Relaxed point defects in Hg3TeS2 (Cc)

Each is one defect in a periodic cell, named by the atoms that it adds and removes. Nearby atoms may have rearranged, and its site needn't be the most stable one. Unless it was free, the lattice is the bulk crystal's, which may come from another functional.

Hg in place of one Te atom (Hg25S16Te7, charge +2), relaxed in r2SCAN+rVV10:
48
Lattice="-6.2067 6.4839 7.0387 -6.2067 -6.4839 7.0387 8.7118 6.4839 7.0294" pbc="T T T"
Hg -1.309 -1.03 3.561
Hg -1.139 3.125 3.589
S 1.322 3.362 4.413
S -2.379 1.089 4.465
Hg -2.093 -2.74 6.993
Hg -2.457 1.014 7.038
Hg -6.049 3.393 6.996
Hg 1.437 3.431 7.043
Hg -2.098 4.781 7.127
Hg -6.095 -1.265 7.245
Hg 5.126 5.207 7.25
Te 0.177 1.098 7.944
S 3.844 3.146 7.942
S -3.64 -1.078 7.995
S -3.668 3.095 8.004
S 7.617 5.387 7.995
S 0.146 5.463 7.97
Hg 3.868 3.129 10.504
Hg 0.177 9.584 10.533
Hg -3.665 -1.031 10.587
Hg -3.417 3.038 10.597
Hg 0.003 5.43 10.571
Hg 0.22 1.268 10.723
Hg -7.265 1.36 10.782
Hg 3.878 7.763 10.787
Hg -3.561 7.802 11.09
Te -4.808 5.362 11.349
S -4.822 1.086 11.428
S -1.108 7.566 11.445
Te -1.057 -1.097 11.493
Te -8.598 -1.006 11.511
S 2.686 1.076 11.501
S -8.636 3.324 11.546
S -1.062 3.309 11.502
Te 2.623 5.387 11.5
S 2.58 9.809 11.469
Hg 2.108 1.035 13.939
Hg -4.889 1.028 13.968
Hg -1.048 3.395 14.091
Hg -1.215 7.505 14.082
Hg -4.8 5.191 14.17
Hg -9.834 1.092 14.991
Te -2.326 1.107 15.03
S -6.079 3.102 14.965
S -2.36 5.391 14.971
Te 1.39 7.606 15.026
S 1.389 3.152 15.062
Hg -2.524 5.395 17.537

Hg in place of one Te atom (Hg25S16Te7, charge -2), loosely relaxed in r2SCAN+rVV10:
48
Lattice="-6.2067 6.4839 7.0387 -6.2067 -6.4839 7.0387 8.7118 6.4839 7.0294" pbc="T T T"
Hg -0.999 3.191 3.608
Hg -1.169 -1.142 3.676
S 1.469 3.135 4.327
S -2.329 1.077 4.357
Hg -2.519 1.099 6.896
Hg 1.37 3.424 6.857
Hg -5.934 3.348 7.159
Hg -5.931 -1.372 7.256
Hg 5.193 5.143 7.265
Te 0.12 1.121 7.893
S 3.815 3.135 7.914
S 0.064 5.332 7.908
Hg -2.784 5.725 7.947
S -3.53 3.185 7.989
S -3.595 -0.892 8.109
Hg -2.398 -3.155 8.378
Hg -3.177 7.682 9.906
Hg 4.026 2.961 10.496
Hg 0.087 5.385 10.486
Hg -3.735 3.109 10.555
Hg -3.932 -1.017 10.741
Hg -0.124 1.239 10.657
Hg 3.89 7.714 10.744
Hg 0.381 9.486 10.654
Hg -7.404 1.159 10.797
S 2.457 1.016 11.206
Te -4.693 5.604 11.419
Te -1.139 -1.205 11.485
S -8.574 3.292 11.536
S -1.198 3.358 11.472
Te 2.707 5.282 11.476
S -0.976 7.508 11.501
S -4.903 1.132 11.624
S 2.733 9.822 11.559
Te -8.545 -1.172 11.839
Hg -10.024 1.654 13.598
Hg 2.187 0.97 13.788
Hg -0.991 3.425 14.046
Hg -1.203 7.536 14.046
Hg -4.777 5.238 14.198
Hg -5.004 0.975 14.275
Te -2.275 1.093 14.981
S 1.407 3.099 15.015
S -2.298 5.395 14.998
Te 1.429 7.512 15.024
S 1.454 11.875 15.026
S -5.958 3.197 15.085
Hg -2.286 5.446 17.584

Hg in place of one Te atom (Hg25S16Te7, charge -4), loosely relaxed in r2SCAN+rVV10:
48
Lattice="-6.2067 6.4839 7.0387 -6.2067 -6.4839 7.0387 8.7118 6.4839 7.0294" pbc="T T T"
Hg 0.451 1.053 1.43
Hg -1.229 -1.137 3.438
S -2.301 1.066 4.394
S 1.366 3.281 4.361
Hg 1.326 3.377 6.887
Hg -2.767 1.065 6.975
Hg 5.111 5.039 7.148
Hg -5.942 -1.454 7.211
Hg -5.93 3.467 7.182
S 3.758 3.046 7.844
S 0.122 5.378 7.846
Te -0.025 1.165 7.948
S -3.499 3.328 7.904
S 7.502 5.371 7.861
S -3.544 -1.154 7.954
Hg -2.694 5.959 8.187
Hg -3.464 7.785 10.257
Hg -7.336 -3.26 10.405
Hg 4.01 3.007 10.419
Hg 0.047 5.436 10.409
Hg -3.836 -0.995 10.536
Hg -3.703 3.083 10.452
Hg -7.459 1.132 10.748
Hg 3.955 7.747 10.672
Hg 0.347 9.484 10.668
Hg 0.237 1.296 10.786
Te -1.101 -1.127 11.382
S 2.657 1.058 11.394
S -8.567 3.311 11.434
S -1.186 3.336 11.358
Te 2.684 5.332 11.399
S -4.889 1.098 11.514
Te -4.785 5.446 11.548
S -1.041 7.514 11.509
S 2.729 9.809 11.532
Te -8.522 -1.211 11.827
Hg -10.109 1.444 13.343
Hg -1.103 3.616 13.915
Hg -1.116 7.473 14.075
Hg -4.826 0.958 14.183
Hg -4.987 5.276 14.317
S 1.209 3.184 14.84
Te -2.159 1.11 14.906
S -2.442 5.466 15.004
Te 1.524 7.513 14.965
S -5.912 3.092 15.11
Hg -8.607 2.903 15.264
Hg -2.286 5.471 17.588

Hg in place of one Te atom (Hg25S16Te7, charge -1, atomic moments summing to 0.7 μB), relaxed in r2SCAN+rVV10:
48
Lattice="-6.2067 6.4839 7.0387 -6.2067 -6.4839 7.0387 8.7118 6.4839 7.0294" pbc="T T T"
Hg -1.165 -1.162 3.723
Hg -1 3.123 3.742
S 1.52 3.056 4.233
S -2.348 1.042 4.434
Hg 1.458 3.331 6.83
Hg -2.516 1.13 6.999
Hg -5.996 -1.44 7.249
Hg -5.941 3.362 7.196
Hg 5.152 5.191 7.199
S 0.077 5.257 7.84
Hg -2.73 5.773 7.826
Te 0.132 1.115 7.944
S 3.86 3.115 7.878
S -3.541 3.232 8.012
Hg -2.091 -2.923 8.096
S -3.636 -0.937 8.097
Hg -3.208 7.685 9.756
Hg 4.013 3.03 10.446
Hg 0.057 5.387 10.407
Hg -3.696 3.123 10.587
Hg -3.949 -1.051 10.744
Hg -7.444 1.164 10.746
Hg 0.014 1.256 10.74
Hg 3.882 7.7 10.807
Hg 0.399 9.462 10.803
S 2.54 1.036 11.335
Te -1.137 -1.187 11.432
Te -4.691 5.596 11.421
S -1.062 7.501 11.413
S -1.174 3.35 11.469
Te 2.652 5.278 11.473
S -4.917 1.115 11.554
S -8.595 3.269 11.555
S 2.753 9.836 11.584
Te -8.573 -1.134 11.868
Hg -10.156 1.94 13.754
Hg 2.123 0.982 13.929
Hg -1.052 3.43 14.033
Hg -1.196 7.49 13.978
Hg -4.948 0.854 14.15
Hg -4.83 5.23 14.191
Te -2.298 1.1 15.029
S -2.338 5.407 14.998
Te 1.429 7.492 14.991
S -5.862 3.097 15.138
S 1.314 3.115 15.111
S 1.4 11.846 15.061
Hg -2.299 5.456 17.559
